Relaxed structures: Pm-3m MgPd(110) on F-43m GaSb(110)

2 cells of MgPd(110) on 1 of GaSb(110), with [1-10] along [1-10]; the film is strained by −2.8% and −2.8% in the plane and +2.3% along its normal. The learned potential PET-MAD placed the film on the substrate, for up to three pairs of terminations. DFT then relaxed up to 6 Å on each side of the interface, with the rest of the substrate held and the rest of the film rigid, and the same atoms of each slab alone.

The interface (11 Ga, 12 Mg, 12 Pd and 11 Sb atoms), relaxed in r2SCAN+rVV10:
46
Lattice="4.3202 0 0 0 6.1097 0 0 0 50.4" pbc="T T F"
Sb 2.155 1.736 7.408
Ga 4.313 0.458 8.188
Ga 2.165 3.026 9.746
Sb 0.003 4.568 9.874
Ga 0.003 0.015 12.017
Sb 2.163 1.552 11.981
Ga 2.16 3.055 14.162
Sb 0 4.582 14.162
Ga 0 0 16.323
Sb 2.16 1.527 16.323
Ga 2.16 3.055 18.483
Sb 0 4.582 18.483
Ga 0 0 20.643
Sb 2.16 1.527 20.643
Ga 2.16 3.055 22.803
Sb 0 4.582 22.803
Ga 4.314 0.001 24.96
Sb 2.152 1.519 24.96
Ga 2.129 3.071 27.089
Sb 4.29 4.57 27.117
Sb 2.159 1.566 29.289
Ga 0.105 5.985 29.324
Mg 3.684 4.176 31.416
Pd 1.494 5.721 31.578
Mg 3.709 1.168 31.69
Pd 1.552 2.689 31.664
Mg 1.496 4.231 33.843
Mg 1.501 1.164 33.875
Pd 3.675 2.711 33.869
Pd 3.638 5.734 33.855
Mg 3.629 1.164 36.125
Pd 1.478 2.696 36.139
Mg 3.63 4.222 36.136
Pd 1.46 5.747 36.138
Mg 1.444 1.166 38.404
Pd 3.604 2.693 38.404
Mg 1.444 4.221 38.404
Pd 3.604 5.748 38.404
Mg 3.6 1.166 40.63
Mg 3.6 4.221 40.63
Pd 1.441 2.694 40.667
Pd 1.441 5.749 40.667
Pd 3.596 2.696 42.767
Pd 3.596 5.751 42.767
Mg 1.437 1.17 43.04
Mg 1.437 4.225 43.04

The strained slab of Pm-3m MgPd(110) alone (12 Mg and 12 Pd atoms), relaxed in r2SCAN+rVV10:
24
Lattice="4.3202 0 0 0 6.1097 0 0 0 25.6" pbc="T T F"
Mg 3.634 1.151 6.926
Mg 3.633 4.206 6.926
Pd 1.474 2.679 7.32
Pd 1.474 5.734 7.32
Pd 3.634 2.679 9.353
Pd 3.634 5.734 9.352
Mg 1.474 1.152 9.453
Mg 1.473 4.207 9.453
Mg 3.633 1.151 11.644
Mg 3.633 4.207 11.644
Pd 1.473 2.679 11.702
Pd 1.473 5.734 11.701
Mg 1.473 1.151 13.933
Pd 3.633 2.679 13.933
Mg 1.473 4.206 13.933
Pd 3.633 5.733 13.933
Mg 3.63 1.151 16.159
Pd 1.47 2.679 16.196
Mg 3.63 4.206 16.159
Pd 1.47 5.734 16.196
Pd 3.625 2.681 18.296
Pd 3.625 5.736 18.296
Mg 1.466 1.156 18.57
Mg 1.466 4.211 18.57
